Relaxed point defects in Ni2Pd4Si5Ga (P21)

Each is one defect in a periodic cell, named by the atoms that it adds and removes. Nearby atoms may have rearranged, and its site needn't be the most stable one. Unless it was free, the lattice is the bulk crystal's, which may come from another functional.

One Ni vacancy (Ga8Ni15Pd32Si40), relaxed in r2SCAN:
95
Lattice="-9.9042 -6.0517 -0.0217 9.9042 -6.0517 0.0217 -9.9184 24.2067 11.1096" pbc="T T T"
Si -0.713 -5.725 0.368
Si -7.569 -5.575 0.367
Ga -4.101 -5.572 0.384
Si 2.316 -5.56 0.387
Ga 5.821 -5.573 0.411
Si -0.729 0.304 0.371
Ni -0.688 -1.845 1.341
Ni -0.682 -7.892 1.374
Ni -9.175 -4.217 1.373
Pd -2.258 -4.156 1.407
Ni 0.732 -4.196 1.423
Pd -7.645 -1.868 1.405
Pd -4.037 -1.916 1.395
Pd 2.251 -1.855 1.425
Pd 5.863 -1.915 1.419
Pd -2.237 1.904 1.425
Pd -5.916 -4.21 1.47
Pd 3.987 -4.218 1.487
Si -2.285 -6.555 2.373
Si -5.827 -0.527 2.38
Si -2.274 -0.502 2.387
Si 4.064 -0.513 2.417
Si -9.21 -0.285 2.397
Si 0.667 -0.251 2.451
Si -4.129 -3.551 3.182
Si -0.704 -3.313 3.153
Si -7.621 2.53 3.181
Si -4.078 2.506 3.172
Si 2.123 2.478 3.199
Si -0.578 2.687 3.168
Pd -4.012 -1.177 4.081
Ni -0.713 -1.171 4.148
Pd -7.714 4.949 4.144
Pd -3.998 4.87 4.076
Ni -0.733 4.886 4.147
Pd -2.282 7.219 4.146
Pd -5.856 1.123 4.154
Ni -9.227 1.196 4.191
Pd -2.233 1.168 4.151
Pd 2.261 4.959 4.163
Pd -5.982 7.182 4.161
Si -9.2 3.348 5.175
Si 0.743 3.303 5.177
Ga -5.83 3.519 5.158
Si -2.314 3.514 5.164
Ga -5.818 9.569 5.175
Si -2.332 9.567 5.163
Si -10.585 6.398 5.879
Si -0.724 6.378 5.932
Ga -13.992 6.542 5.913
Ga -4.124 6.545 5.91
Si -7.592 6.546 5.952
Si 2.314 6.545 5.959
Pd -12.157 7.964 6.945
Pd -13.954 10.194 6.922
Ni -10.599 10.263 6.872
Ni -0.708 10.265 6.917
Pd -7.639 4.191 6.962
Ni -9.17 7.887 6.971
Pd -5.909 7.906 7.035
Ni 0.727 7.909 6.983
Pd -2.276 7.951 6.971
Pd -7.64 10.245 6.956
Pd -4.033 10.196 6.956
Pd -5.916 13.947 7.02
Si -15.726 11.598 7.913
Si -12.205 11.605 7.898
Si -5.815 11.589 7.938
Si -2.293 11.625 7.918
Si -9.226 11.817 7.959
Si 0.671 11.794 7.982
Si -10.608 8.798 8.693
Si -14 14.617 8.719
Si -7.621 14.633 8.743
Si -4.1 14.618 8.726
Si -10.611 14.838 8.695
Si -7.612 8.595 8.758
Pd -13.901 16.969 9.634
Pd -4.005 16.97 9.649
Ni -10.661 10.933 9.681
Pd -7.652 10.984 9.694
Pd -5.873 13.214 9.719
Pd -12.185 13.264 9.692
Pd -2.285 13.27 9.715
Ni -10.666 16.985 9.694
Pd -7.652 17.036 9.705
Ni -9.225 19.344 9.729
Pd -5.87 19.267 9.728
Ni -9.225 13.291 9.78
Si -9.205 15.466 10.725
Ga -15.726 15.611 10.727
Si -12.235 15.614 10.738
Ga -5.822 15.608 10.745
Si -9.202 21.51 10.737
Si -12.242 21.666 10.72
